Relaxed structures from a DFT study of Ge on Ir's site at the 1/2⟨110⟩ 60° dislocation in Ir (Fm-3m)

They can include metastable forms and reference structures, such as a clean host or a free molecule. Learned potentials proposed many of the starting structures, and made any amorphous part.

The defect in the dipole's cell (GeIr629), relaxed in PBEsol with the first 429 atoms held:
630
Lattice="41.2196 0 -0.6772 1.2199 26.5685 0.7014 0 0 8.1259" pbc="T T T"
Ir 34.02 0.874 -0.262
Ir 29.19 1.041 -0.292
Ir 24.336 1.26 -0.314
Ir 38.848 0.854 -0.192
Ir 35.643 3.057 -0.193
Ir 30.854 3.17 -0.224
Ir 26.027 3.374 -0.24
Ir 32.51 5.323 -0.163
Ir 27.737 5.492 -0.171
Ir 22.82 5.698 -0.175
Ir 40.429 3.069 -0.131
Ir 37.247 5.254 -0.142
Ir 34.148 7.5 -0.118
Ir 38.822 7.468 -0.115
Ir 29.502 7.641 -0.119
Ir 24.94 7.872 -0.109
Ir 20.484 8.04 -0.073
Ir 35.735 9.694 -0.085
Ir 40.367 9.702 -0.11
Ir 31.114 9.81 -0.072
Ir 26.536 10.019 -0.053
Ir 37.292 11.902 -0.063
Ir 38.824 14.131 -0.053
Ir 40.341 16.377 -0.074
Ir 41.806 18.627 -0.056
Ir 16.011 7.983 0.024
Ir 32.693 11.983 -0.032
Ir 28.119 12.183 -0.007
Ir 34.266 14.157 0.003
Ir 29.71 14.351 0.036
Ir 35.823 16.353 0.028
Ir 31.289 16.51 0.081
Ir 37.31 18.581 0.092
Ir 32.864 18.65 0.14
Ir 28.342 18.902 0.157
Ir 35.217 20.875 0.216
Ir 30.177 21.048 0.21
Ir 11.497 7.925 0.259
Ir 40.238 20.882 0.269
Ir 36.831 23.016 0.337
Ir 31.897 23.159 0.285
Ir 27.056 23.379 0.269
Ir 28.732 25.497 0.338
Ir 8.376 9.992 0.387
Ir 5.27 12.09 0.448
Ir 6.76 14.384 0.36
Ir 3.665 16.476 0.445
Ir 38.463 25.213 0.425
Ir 33.594 25.281 0.363
Ir 2.274 7.549 0.544
Ir 6.922 7.704 0.468
Ir 3.773 9.811 0.503
Ir 2.172 14.21 0.516
Ir 41.779 23.073 0.463
Ir 2.463 0.949 0.604
Ir 3.997 3.19 0.607
Ir 0.762 5.301 0.563
Ir 5.506 5.436 0.586
Ir 0.671 11.952 0.553
Ir 7.292 1.122 0.678
Ir 8.803 3.365 0.669
Ir 10.305 5.602 0.677
Ir 13.699 3.519 0.879
Ir 21.9 1.357 1.022
Ir 18.641 3.585 1.041
Ir 36.431 0.846 1.119
Ir 31.609 0.943 1.074
Ir 26.766 1.15 1.052
Ir 33.252 3.097 1.143
Ir 28.447 3.265 1.122
Ir 23.597 3.489 1.104
Ir 15.245 5.711 1.092
Ir 38.034 3.048 1.187
Ir 34.88 5.274 1.2
Ir 39.614 5.263 1.228
Ir 30.131 5.398 1.186
Ir 25.317 5.599 1.183
Ir 20.22 5.746 1.175
Ir 36.484 7.469 1.239
Ir 41.159 7.496 1.235
Ir 31.819 7.558 1.235
Ir 27.206 7.746 1.238
Ir 18.258 8.008 1.315
Ir 22.705 7.995 1.259
Ir 33.421 9.737 1.276
Ir 38.051 9.682 1.26
Ir 28.818 9.905 1.289
Ir 24.265 10.141 1.319
Ir 34.992 11.925 1.309
Ir 39.591 11.913 1.266
Ir 30.401 12.073 1.334
Ir 36.546 14.123 1.334
Ir 41.104 14.159 1.255
Ir 38.084 16.353 1.338
Ir 3.972 20.985 1.343
Ir 2.131 25.277 1.271
Ir 25.842 12.299 1.363
Ir 31.987 14.239 1.375
Ir 27.432 14.466 1.405
Ir 33.558 16.403 1.414
Ir 39.549 18.618 1.397
Ir 5.482 23.209 1.39
Ir 6.988 25.452 1.382
Ir 13.752 7.978 1.495
Ir 29.015 16.632 1.451
Ir 35.088 18.574 1.476
Ir 30.62 18.785 1.506
Ir 32.638 20.94 1.566
Ir 37.769 20.859 1.583
Ir 27.77 21.151 1.564
Ir 29.471 23.274 1.63
Ir 9.222 7.81 1.74
Ir 10.664 10.097 1.656
Ir 7.565 12.187 1.735
Ir 5.95 16.577 1.71
Ir 39.316 23.04 1.737
Ir 34.341 23.053 1.656
Ir 36.027 25.218 1.743
Ir 31.159 25.386 1.703
Ir 26.309 25.604 1.682
Ir 6.079 9.893 1.807
Ir 4.466 14.286 1.794
Ir 40.907 25.24 1.843
Ir 0.049 0.886 1.904
Ir 1.602 3.119 1.934
Ir 3.131 5.362 1.928
Ir 4.603 7.618 1.871
Ir 1.461 9.747 1.895
Ir 2.972 12.011 1.86
Ir 1.386 16.41 1.887
Ir 2.84 18.652 1.851
Ir 4.875 1.031 1.997
Ir 6.399 3.274 1.99
Ir 7.892 5.521 1.958
Ir 11.224 3.461 2.081
Ir 16.165 3.555 2.34
Ir 12.782 5.647 2.277
Ir 34.02 0.874 2.447
Ir 29.19 1.041 2.416
Ir 24.336 1.26 2.395
Ir 21.138 3.581 2.435
Ir 1.477 20.935 2.418
Ir 38.848 0.854 2.517
Ir 35.643 3.057 2.515
Ir 30.854 3.17 2.485
Ir 26.027 3.374 2.469
Ir 32.51 5.323 2.546
Ir 27.737 5.492 2.538
Ir 17.706 5.741 2.507
Ir 22.82 5.698 2.534
Ir 40.429 3.069 2.577
Ir 37.247 5.254 2.567
Ir 34.148 7.5 2.59
Ir 38.822 7.468 2.594
Ir 29.502 7.641 2.589
Ir 24.94 7.872 2.6
Ir 20.484 8.04 2.636
Ir 35.735 9.694 2.624
Ir 40.367 9.702 2.598
Ir 31.114 9.81 2.636
Ir 37.292 11.902 2.645
Ir 40.341 16.377 2.635
Ir 16.011 7.983 2.732
Ir 26.536 10.019 2.656
Ir 32.693 11.983 2.677
Ir 28.119 12.183 2.702
Ir 38.824 14.131 2.655
Ir 34.266 14.157 2.712
Ir 29.71 14.351 2.745
Ir 35.823 16.353 2.737
Ir 41.806 18.627 2.653
Ir 3.046 23.114 2.665
Ir 4.559 25.355 2.693
Ir 31.289 16.51 2.79
Ir 37.31 18.581 2.8
Ir 32.864 18.65 2.849
Ir 28.342 18.902 2.866
Ir 35.217 20.875 2.925
Ir 30.177 21.048 2.919
Ir 11.497 7.925 2.968
Ir 40.238 20.882 2.977
Ir 36.831 23.016 3.045
Ir 31.897 23.159 2.993
Ir 27.056 23.379 2.977
Ir 28.732 25.497 3.046
Ir 8.376 9.992 3.096
Ir 6.76 14.384 3.069
Ir 5.106 18.754 3.079
Ir 38.463 25.213 3.134
Ir 33.594 25.281 3.072
Ir 6.922 7.704 3.177
Ir 3.773 9.811 3.212
Ir 5.27 12.09 3.156
Ir 2.172 14.21 3.225
Ir 3.665 16.476 3.154
Ir 41.779 23.073 3.171
Ir 2.463 0.949 3.312
Ir 3.997 3.19 3.316
Ir 0.762 5.301 3.272
Ir 5.506 5.436 3.295
Ir 2.274 7.549 3.253
Ir 0.671 11.952 3.262
Ir 7.292 1.122 3.386
Ir 8.803 3.365 3.377
Ir 10.305 5.602 3.386
Ir 13.699 3.519 3.587
Ir 21.9 1.357 3.731
Ir 18.641 3.585 3.749
Ir 36.431 0.846 3.828
Ir 31.609 0.943 3.783
Ir 26.766 1.15 3.761
Ir 28.447 3.265 3.831
Ir 23.597 3.489 3.813
Ir 15.245 5.711 3.801
Ir 38.034 3.048 3.895
Ir 33.252 3.097 3.852
Ir 34.88 5.274 3.908
Ir 39.614 5.263 3.937
Ir 30.131 5.398 3.894
Ir 25.317 5.599 3.892
Ir 20.22 5.746 3.883
Ir 36.484 7.469 3.947
Ir 41.159 7.496 3.944
Ir 31.819 7.558 3.943
Ir 27.206 7.746 3.947
Ir 18.258 8.008 4.023
Ir 22.705 7.995 3.968
Ir 33.421 9.737 3.985
Ir 38.051 9.682 3.968
Ir 28.818 9.905 3.998
Ir 24.265 10.141 4.028
Ir 34.992 11.925 4.018
Ir 39.591 11.913 3.974
Ir 30.401 12.073 4.043
Ir 36.546 14.123 4.043
Ir 41.104 14.159 3.963
Ir 38.084 16.353 4.047
Ir 2.131 25.277 3.98
Ir 25.842 12.299 4.071
Ir 31.987 14.239 4.084
Ir 27.432 14.466 4.114
Ir 33.558 16.403 4.122
Ir 39.549 18.618 4.106
Ir 3.972 20.985 4.051
Ir 5.482 23.209 4.098
Ir 6.988 25.452 4.091
Ir 13.752 7.978 4.203
Ir 29.015 16.632 4.16
Ir 35.088 18.574 4.184
Ir 30.62 18.785 4.215
Ir 32.638 20.94 4.275
Ir 37.769 20.859 4.292
Ir 27.77 21.151 4.273
Ir 29.471 23.274 4.339
Ir 9.222 7.81 4.449
Ir 10.664 10.097 4.365
Ir 7.565 12.187 4.444
Ir 5.95 16.577 4.419
Ir 39.316 23.04 4.446
Ir 34.341 23.053 4.365
Ir 31.159 25.386 4.411
Ir 26.309 25.604 4.39
Ir 6.079 9.893 4.516
Ir 4.466 14.286 4.503
Ir 36.027 25.218 4.452
Ir 0.049 0.886 4.613
Ir 1.602 3.119 4.642
Ir 3.131 5.362 4.637
Ir 4.603 7.618 4.579
Ir 1.461 9.747 4.604
Ir 2.972 12.011 4.569
Ir 1.386 16.41 4.595
Ir 2.84 18.652 4.56
Ir 40.907 25.24 4.552
Ir 4.875 1.031 4.705
Ir 6.399 3.274 4.699
Ir 7.892 5.521 4.667
Ir 11.224 3.461 4.79
Ir 16.165 3.555 5.048
Ir 12.782 5.647 4.985
Ir 29.19 1.041 5.125
Ir 24.336 1.26 5.103
Ir 21.138 3.581 5.144
Ir 1.477 20.935 5.127
Ir 34.02 0.874 5.156
Ir 38.848 0.854 5.226
Ir 35.643 3.057 5.224
Ir 30.854 3.17 5.194
Ir 26.027 3.374 5.178
Ir 27.737 5.492 5.246
Ir 17.706 5.741 5.216
Ir 22.82 5.698 5.243
Ir 40.429 3.069 5.286
Ir 32.51 5.323 5.254
Ir 37.247 5.254 5.275
Ir 34.148 7.5 5.299
Ir 38.822 7.468 5.302
Ir 29.502 7.641 5.298
Ir 24.94 7.872 5.308
Ir 20.484 8.04 5.344
Ir 35.735 9.694 5.333
Ir 40.367 9.702 5.307
Ir 31.114 9.81 5.345
Ir 40.341 16.377 5.343
Ir 16.011 7.983 5.441
Ir 26.536 10.019 5.365
Ir 37.292 11.902 5.354
Ir 32.693 11.983 5.385
Ir 28.119 12.183 5.411
Ir 38.824 14.131 5.364
Ir 34.266 14.157 5.42
Ir 35.823 16.353 5.446
Ir 41.806 18.627 5.361
Ir 3.046 23.114 5.374
Ir 4.559 25.355 5.402
Ir 29.71 14.351 5.454
Ir 31.289 16.51 5.499
Ir 37.31 18.581 5.509
Ir 32.864 18.65 5.557
Ir 28.342 18.902 5.574
Ir 35.217 20.875 5.634
Ir 30.177 21.048 5.628
Ir 11.497 7.925 5.676
Ir 40.238 20.882 5.686
Ir 31.897 23.159 5.702
Ir 27.056 23.379 5.686
Ir 8.376 9.992 5.804
Ir 6.76 14.384 5.778
Ir 5.106 18.754 5.788
Ir 36.831 23.016 5.754
Ir 38.463 25.213 5.842
Ir 33.594 25.281 5.78
Ir 28.732 25.497 5.755
Ir 6.922 7.704 5.885
Ir 3.773 9.811 5.921
Ir 5.27 12.09 5.865
Ir 2.172 14.21 5.933
Ir 3.665 16.476 5.862
Ir 41.779 23.073 5.88
Ir 2.463 0.949 6.021
Ir 3.997 3.19 6.024
Ir 0.762 5.301 5.981
Ir 5.506 5.436 6.003
Ir 2.274 7.549 5.961
Ir 0.671 11.952 5.971
Ir 7.292 1.122 6.095
Ir 8.803 3.365 6.086
Ir 10.305 5.602 6.094
Ir 13.699 3.519 6.296
Ir 21.9 1.357 6.439
Ir 36.431 0.846 6.537
Ir 31.609 0.943 6.492
Ir 26.766 1.15 6.47
Ir 28.447 3.265 6.539
Ir 23.597 3.489 6.521
Ir 18.641 3.585 6.458
Ir 15.245 5.711 6.509
Ir 38.034 3.048 6.604
Ir 33.252 3.097 6.561
Ir 34.88 5.274 6.617
Ir 39.614 5.263 6.645
Ir 30.131 5.398 6.603
Ir 25.317 5.599 6.6
Ir 20.22 5.746 6.592
Ir 36.484 7.469 6.656
Ir 41.159 7.496 6.652
Ir 31.819 7.558 6.652
Ir 27.206 7.746 6.655
Ir 18.258 8.008 6.732
Ir 22.705 7.995 6.677
Ir 33.421 9.737 6.694
Ir 38.051 9.682 6.677
Ir 28.818 9.905 6.707
Ir 24.265 10.141 6.737
Ir 34.992 11.925 6.726
Ir 39.591 11.913 6.683
Ir 41.104 14.159 6.672
Ir 2.131 25.277 6.689
Ir 30.401 12.073 6.752
Ir 25.842 12.299 6.78
Ir 36.546 14.123 6.752
Ir 31.987 14.239 6.792
Ir 27.432 14.466 6.823
Ir 33.558 16.403 6.831
Ir 38.084 16.353 6.755
Ir 39.549 18.618 6.814
Ir 3.972 20.985 6.76
Ir 5.482 23.209 6.807
Ir 6.988 25.452 6.799
Ir 13.752 7.978 6.912
Ir 29.015 16.632 6.869
Ir 35.088 18.574 6.893
Ir 30.62 18.785 6.923
Ir 32.638 20.94 6.983
Ir 37.769 20.859 7.001
Ir 27.77 21.151 6.981
Ir 29.471 23.274 7.048
Ir 10.664 10.097 7.074
Ir 5.95 16.577 7.128
Ir 34.341 23.053 7.074
Ir 31.159 25.386 7.12
Ir 26.309 25.604 7.099
Ir 9.222 7.81 7.158
Ir 6.079 9.893 7.224
Ir 7.565 12.187 7.153
Ir 4.466 14.286 7.211
Ir 39.316 23.04 7.155
Ir 36.027 25.218 7.16
Ir 0.049 0.886 7.322
Ir 3.131 5.362 7.346
Ir 4.603 7.618 7.288
Ir 1.461 9.747 7.313
Ir 2.972 12.011 7.277
Ir 1.386 16.41 7.304
Ir 2.84 18.652 7.269
Ir 40.907 25.24 7.261
Ir 4.875 1.031 7.414
Ir 1.602 3.119 7.351
Ir 6.399 3.274 7.407
Ir 7.892 5.521 7.376
Ir 11.224 3.461 7.498
Ir 12.782 5.647 7.694
Ir 16.165 3.555 7.757
Ir 1.477 20.935 7.836
Ir 21.138 3.581 7.852
Ir 17.706 5.741 7.925
Ir 3.046 23.114 8.083
Ir 4.559 25.355 8.11
Ir 5.106 18.754 8.497
Ir 21.997 10.229 -0.011
Ir 23.564 12.403 0.024
Ir 17.475 10.244 0.074
Ir 19.002 12.497 0.07
Ir 25.146 14.57 0.064
Ir 15.953 14.684 0.139
Ir 20.554 14.696 0.09
Ir 26.727 16.74 0.107
Ir 22.119 16.886 0.119
Ir 12.946 10.178 0.213
Ir 14.444 12.432 0.158
Ir 11.352 14.57 0.23
Ir 23.702 19.074 0.159
Ir 25.383 21.24 0.206
Ir 9.859 12.287 0.304
Ir 23.893 25.695 0.313
Ir 12.146 1.303 0.774
Ir 17.028 1.387 0.948
Ir 19.732 10.261 1.377
Ir 21.284 12.467 1.397
Ir 22.851 14.649 1.431
Ir 15.215 10.219 1.49
Ir 16.724 12.463 1.462
Ir 13.652 14.637 1.534
Ir 18.253 14.697 1.462
Ir 24.428 16.827 1.468
Ir 15.174 16.897 1.516
Ir 19.802 16.922 1.478
Ir 12.033 19.035 1.536
Ir 26.036 19 1.511
Ir 16.708 19.13 1.518
Ir 21.389 19.122 1.51
Ir 8.787 21.142 1.481
Ir 13.539 21.285 1.503
Ir 18.267 21.347 1.534
Ir 10.291 23.388 1.457
Ir 15.077 23.529 1.514
Ir 11.819 25.631 1.455
Ir 12.153 12.371 1.579
Ir 9.053 14.483 1.645
Ir 10.544 16.766 1.585
Ir 7.399 18.868 1.625
Ir 23.009 21.308 1.555
Ir 24.653 23.468 1.613
Ir 19.866 23.557 1.581
Ir 16.653 25.746 1.566
Ir 21.483 25.75 1.647
Ir 9.719 1.218 2.072
Ir 14.584 1.354 2.225
Ir 19.47 1.398 2.348
Ir 21.997 10.23 2.698
Ir 23.564 12.403 2.733
Ir 17.475 10.245 2.783
Ir 19.005 12.481 2.778
Ir 25.146 14.57 2.772
Ir 15.953 14.68 2.847
Ir 20.549 14.696 2.799
Ir 26.727 16.741 2.816
Ir 17.489 16.908 2.843
Ir 22.116 16.891 2.828
Ir 6.396 21.055 2.808
Ir 11.168 21.219 2.849
Ir 7.888 23.301 2.781
Ir 12.689 23.463 2.838
Ir 9.407 25.544 2.773
Ir 12.945 10.177 2.922
Ir 14.444 12.428 2.865
Ir 11.349 14.569 2.938
Ir 12.855 16.838 2.897
Ir 9.708 18.96 2.924
Ir 14.367 19.093 2.874
Ir 19.051 19.141 2.863
Ir 23.718 19.074 2.868
Ir 25.383 21.241 2.915
Ir 15.903 21.341 2.871
Ir 20.64 21.344 2.899
Ir 17.474 23.557 2.905
Ir 14.231 25.704 2.858
Ir 9.859 12.286 3.014
Ir 8.243 16.679 2.994
Ir 22.26 23.53 2.952
Ir 23.893 25.696 3.022
Ir 19.07 25.764 2.969
Ir 12.146 1.304 3.485
Ir 17.029 1.386 3.657
Ir 19.733 10.258 4.088
Ir 21.284 12.469 4.106
Ir 22.851 14.649 4.139
Ir 15.216 10.218 4.199
Ir 16.726 12.468 4.17
Ir 13.648 14.628 4.242
Ir 18.25 14.702 4.174
Ir 24.427 16.827 4.177
Ir 15.165 16.881 4.22
Ir 19.797 16.925 4.19
Ir 12.036 19.033 4.244
Ir 26.037 19.001 4.222
Ge 16.709 19.143 4.217
Ir 21.384 19.124 4.22
Ir 8.789 21.142 4.19
Ir 13.543 21.282 4.214
Ir 18.28 21.364 4.24
Ir 10.291 23.388 4.165
Ir 15.082 23.526 4.223
Ir 11.82 25.629 4.164
Ir 12.156 12.378 4.287
Ir 10.546 16.769 4.292
Ir 7.398 18.868 4.335
Ir 23.006 21.306 4.263
Ir 24.653 23.468 4.322
Ir 19.875 23.565 4.289
Ir 16.652 25.743 4.274
Ir 9.054 14.483 4.354
Ir 21.478 25.744 4.355
Ir 9.719 1.218 4.78
Ir 14.584 1.354 4.933
Ir 19.469 1.398 5.056
Ir 21.997 10.23 5.406
Ir 23.564 12.403 5.442
Ir 17.475 10.244 5.491
Ir 19.005 12.48 5.485
Ir 25.146 14.57 5.481
Ir 20.549 14.696 5.507
Ir 26.727 16.741 5.525
Ir 22.116 16.891 5.537
Ir 6.396 21.055 5.516
Ir 7.888 23.301 5.489
Ir 12.689 23.463 5.547
Ir 9.407 25.544 5.482
Ir 12.945 10.178 5.63
Ir 14.444 12.428 5.577
Ir 11.349 14.569 5.649
Ir 15.953 14.681 5.555
Ir 12.855 16.839 5.605
Ir 17.486 16.917 5.552
Ir 9.708 18.96 5.631
Ir 14.363 19.094 5.581
Ir 19.052 19.143 5.572
Ir 23.718 19.074 5.575
Ir 11.168 21.219 5.558
Ir 25.383 21.241 5.624
Ir 15.901 21.344 5.583
Ir 20.64 21.344 5.607
Ir 17.474 23.556 5.613
Ir 14.231 25.703 5.565
Ir 9.858 12.286 5.721
Ir 8.243 16.679 5.702
Ir 22.261 23.53 5.664
Ir 23.894 25.696 5.731
Ir 19.07 25.765 5.68
Ir 12.147 1.303 6.195
Ir 17.028 1.387 6.366
Ir 19.732 10.26 6.799
Ir 21.284 12.467 6.815
Ir 22.851 14.65 6.846
Ir 15.215 10.218 6.907
Ir 16.725 12.463 6.878
Ir 13.652 14.637 6.949
Ir 18.252 14.699 6.882
Ir 24.429 16.827 6.885
Ir 15.175 16.898 6.925
Ir 19.8 16.923 6.901
Ir 26.035 19.001 6.933
Ir 16.707 19.132 6.92
Ir 21.388 19.122 6.928
Ir 8.787 21.143 6.898
Ir 13.538 21.285 6.926
Ir 18.267 21.347 6.945
Ir 10.291 23.388 6.873
Ir 15.077 23.53 6.933
Ir 11.819 25.631 6.872
Ir 12.153 12.371 6.997
Ir 10.544 16.766 7.001
Ir 7.4 18.868 7.046
Ir 12.031 19.034 6.954
Ir 23.01 21.308 6.971
Ir 24.653 23.468 7.03
Ir 19.866 23.556 6.995
Ir 16.654 25.746 6.982
Ir 9.054 14.484 7.063
Ir 21.483 25.75 7.065
Ir 9.718 1.217 7.489
Ir 14.581 1.355 7.642
Ir 19.469 1.397 7.765
Ir 6.395 21.055 8.225
Ir 7.887 23.302 8.198
Ir 9.406 25.544 8.19
Ir 12.858 16.841 8.314
Ir 17.488 16.922 8.264
Ir 9.724 18.96 8.34
Ir 14.372 19.097 8.289
Ir 19.044 19.139 8.281
Ir 11.164 21.224 8.266
Ir 15.902 21.332 8.288
Ir 20.637 21.342 8.316
Ir 12.683 23.465 8.255
Ir 17.473 23.552 8.322
Ir 14.24 25.689 8.276
Ir 8.242 16.68 8.411
Ir 22.257 23.529 8.371
Ir 19.069 25.761 8.387

The defect in the perfect supercell (GeIr242), relaxed in PBEsol with the first 39 atoms held:
243
Lattice="21.1117 0 1.3543 11.7287 19.9043 1.3543 0 0 8.1259" pbc="T T T"
Ir 7.037 6.635 1.354
Ir 8.601 8.846 1.354
Ir 7.819 4.423 2.709
Ir 9.383 6.635 2.709
Ir 6.255 8.846 2.709
Ir 10.947 8.846 2.709
Ir 17.202 11.058 2.709
Ir 21.894 11.058 2.709
Ir 18.766 13.27 2.709
Ir 20.33 15.481 2.709
Ir 7.037 6.635 4.063
Ir 8.601 8.846 4.063
Ir 19.548 11.058 4.063
Ir 24.239 11.058 4.063
Ir 21.112 13.27 4.063
Ir 7.819 4.423 5.417
Ir 9.383 6.635 5.417
Ir 6.255 8.846 5.417
Ir 10.947 8.846 5.417
Ir 17.202 11.058 5.417
Ir 21.894 11.058 5.417
Ir 18.766 13.27 5.417
Ir 20.33 15.481 5.417
Ir 7.037 6.635 6.772
Ir 8.601 8.846 6.772
Ir 19.548 11.058 6.772
Ir 24.239 11.058 6.772
Ir 21.112 13.27 6.772
Ir 7.819 4.423 8.126
Ir 9.383 6.635 8.126
Ir 6.255 8.846 8.126
Ir 10.947 8.846 8.126
Ir 17.202 11.058 8.126
Ir 21.894 11.058 8.126
Ir 18.766 13.27 8.126
Ir 20.33 15.481 8.126
Ir 19.548 11.058 9.48
Ir 24.239 11.058 9.48
Ir 21.112 13.27 9.48
Ir 0.011 0 0.001
Ir 2.353 0 1.355
Ir 7.036 0 1.356
Ir 11.724 -0.001 1.354
Ir 16.407 0 1.355
Ir 3.912 2.214 1.353
Ir 8.601 2.211 1.354
Ir 13.294 2.211 1.354
Ir 17.979 2.219 1.356
Ir 5.474 4.424 1.354
Ir 10.165 4.423 1.355
Ir 14.857 4.423 1.354
Ir 11.729 6.634 1.355
Ir 16.419 6.638 1.353
Ir 13.293 8.845 1.353
Ir 10.165 11.057 1.355
Ir 14.856 11.059 1.354
Ir 11.73 13.266 1.354
Ir 13.292 15.481 1.354
Ir 4.678 0 2.709
Ir 9.383 -0.001 2.711
Ir 14.067 0 2.709
Ir 18.768 0.001 2.694
Ir 1.562 2.209 2.708
Ir 6.256 2.212 2.708
Ir 10.944 2.212 2.709
Ir 15.638 2.21 2.712
Ir 20.325 2.204 2.704
Ir 3.126 4.423 2.708
Ir 12.51 4.423 2.708
Ir 17.199 4.43 2.71
Ir 21.892 4.422 2.707
Ir 4.691 6.635 2.708
Ir 14.073 6.636 2.709
Ir 18.767 6.637 2.708
Ir 23.458 6.635 2.709
Ir 15.639 8.845 2.71
Ir 20.33 8.847 2.709
Ir 25.021 8.846 2.709
Ir 7.818 11.057 2.709
Ir 12.51 11.059 2.711
Ir 26.584 11.057 2.708
Ir 9.381 13.266 2.708
Ir 14.075 13.268 2.709
Ir 23.457 13.269 2.709
Ir 28.149 13.267 2.71
Ir 10.949 15.474 2.709
Ir 15.639 15.481 2.708
Ir 25.019 15.48 2.71
Ir 29.713 15.479 2.708
Ir 12.509 17.693 2.712
Ir 17.204 17.693 2.709
Ir 21.893 17.692 2.71
Ir 26.584 17.693 2.708
Ir 31.28 17.683 2.71
Ir 2.353 0 4.062
Ir 7.037 0 4.061
Ir 11.742 0 4.062
Ir 16.421 0.002 4.061
Ir 3.912 2.214 4.063
Ir 8.601 2.212 4.063
Ir 13.29 2.216 4.062
Ir 17.981 2.209 4.063
Ir 5.474 4.423 4.063
Ir 10.165 4.424 4.063
Ir 14.851 4.424 4.063
Ir 19.546 4.42 4.062
Ir 11.728 6.636 4.063
Ir 16.425 6.623 4.063
Ir 21.111 6.634 4.062
Ir 13.291 8.848 4.063
Ir 17.983 8.847 4.063
Ir 22.676 8.847 4.063
Ir 10.165 11.057 4.063
Ir 14.858 11.057 4.063
Ir 11.724 13.282 4.063
Ir 16.421 13.268 4.063
Ir 25.803 13.268 4.064
Ir 13.298 15.48 4.063
Ir 17.984 15.48 4.063
Ir 22.675 15.481 4.063
Ir 27.368 15.482 4.061
Ir 14.859 17.688 4.064
Ir 19.548 17.692 4.063
Ir 24.237 17.69 4.063
Ir 28.935 17.699 4.061
Ir 11.727 19.902 4.065
Ir 0.013 0 5.416
Ir 4.696 0.001 5.418
Ir 9.384 0 5.416
Ir 14.067 -0.001 5.416
Ir 18.763 -0.001 5.432
Ir 1.565 2.211 5.417
Ir 6.256 2.212 5.416
Ir 10.945 2.212 5.417
Ir 15.639 2.212 5.413
Ir 20.325 2.205 5.42
Ir 3.13 4.424 5.416
Ir 12.51 4.423 5.418
Ir 17.2 4.43 5.416
Ir 21.892 4.422 5.419
Ir 4.692 6.635 5.417
Ir 14.074 6.636 5.417
Ir 18.768 6.638 5.418
Ir 23.457 6.635 5.416
Ir 15.639 8.845 5.415
Ir 20.33 8.847 5.417
Ir 25.021 8.846 5.417
Ir 7.819 11.057 5.417
Ir 12.51 11.059 5.416
Ir 26.584 11.057 5.418
Ir 9.382 13.267 5.418
Ir 14.075 13.268 5.417
Ir 23.457 13.27 5.417
Ir 28.149 13.27 5.418
Ir 10.95 15.475 5.416
Ir 15.638 15.481 5.418
Ir 25.023 15.481 5.418
Ir 29.714 15.484 5.418
Ir 12.51 17.694 5.414
Ir 17.204 17.692 5.417
Ir 21.892 17.692 5.418
Ir 26.587 17.695 5.418
Ir 31.279 17.695 5.417
Ir 2.35 0.001 6.772
Ir 7.036 0 6.772
Ir 11.725 -0.001 6.772
Ir 16.409 0 6.77
Ir 3.909 2.212 6.771
Ir 8.601 2.211 6.771
Ir 13.293 2.21 6.771
Ir 17.981 2.222 6.769
Ir 5.474 4.424 6.771
Ir 10.164 4.423 6.771
Ir 14.857 4.423 6.772
Ir 19.548 4.425 6.772
Ir 11.729 6.634 6.771
Ir 16.419 6.638 6.772
Ir 21.111 6.637 6.77
Ir 13.293 8.845 6.772
Ir 17.984 8.847 6.771
Ir 22.677 8.847 6.772
Ir 10.164 11.057 6.772
Ir 14.856 11.059 6.772
Ir 11.73 13.266 6.773
Ir 16.42 13.27 6.771
Ir 25.803 13.269 6.771
Ir 13.292 15.481 6.771
Ir 17.984 15.481 6.771
Ir 22.675 15.48 6.772
Ir 27.368 15.482 6.773
Ir 14.855 17.693 6.772
Ir 19.548 17.693 6.772
Ir 24.237 17.69 6.772
Ir 28.936 17.7 6.777
Ir 4.695 0 8.125
Ir 9.384 0 8.125
Ir 14.07 -0.001 8.126
Ge 18.766 0 8.126
Ir 1.565 2.212 8.124
Ir 6.256 2.212 8.125
Ir 10.947 2.212 8.126
Ir 15.642 2.209 8.125
Ir 20.333 2.216 8.124
Ir 3.13 4.424 8.127
Ir 12.51 4.423 8.125
Ir 17.203 4.426 8.126
Ir 21.898 4.43 8.126
Ir 4.692 6.636 8.126
Ir 14.074 6.634 8.126
Ir 18.766 6.635 8.126
Ir 23.453 6.629 8.125
Ir 15.638 8.846 8.126
Ir 20.33 8.847 8.126
Ir 25.02 8.845 8.126
Ir 7.819 11.057 8.126
Ir 12.51 11.058 8.126
Ir 26.586 11.058 8.126
Ir 9.383 13.269 8.126
Ir 14.075 13.27 8.126
Ir 23.457 13.268 8.127
Ir 28.15 13.267 8.125
Ir 10.946 15.478 8.126
Ir 15.639 15.481 8.127
Ir 25.019 15.48 8.125
Ir 29.713 15.48 8.127
Ir 12.506 17.695 8.127
Ir 17.201 17.692 8.126
Ir 21.893 17.692 8.127
Ir 26.584 17.692 8.127
Ir 31.281 17.685 8.124
Ir 19.547 4.424 9.479
Ir 21.111 6.637 9.481
Ir 17.984 8.847 9.48
Ir 22.674 8.845 9.48
Ir 16.42 13.27 9.481
Ir 25.807 13.275 9.481
Ir 17.985 15.481 9.481
Ir 22.675 15.48 9.481
Ir 27.363 15.475 9.481
Ir 14.855 17.694 9.481
Ir 19.548 17.694 9.481
Ir 24.24 17.692 9.48
Ir 28.928 17.689 9.482
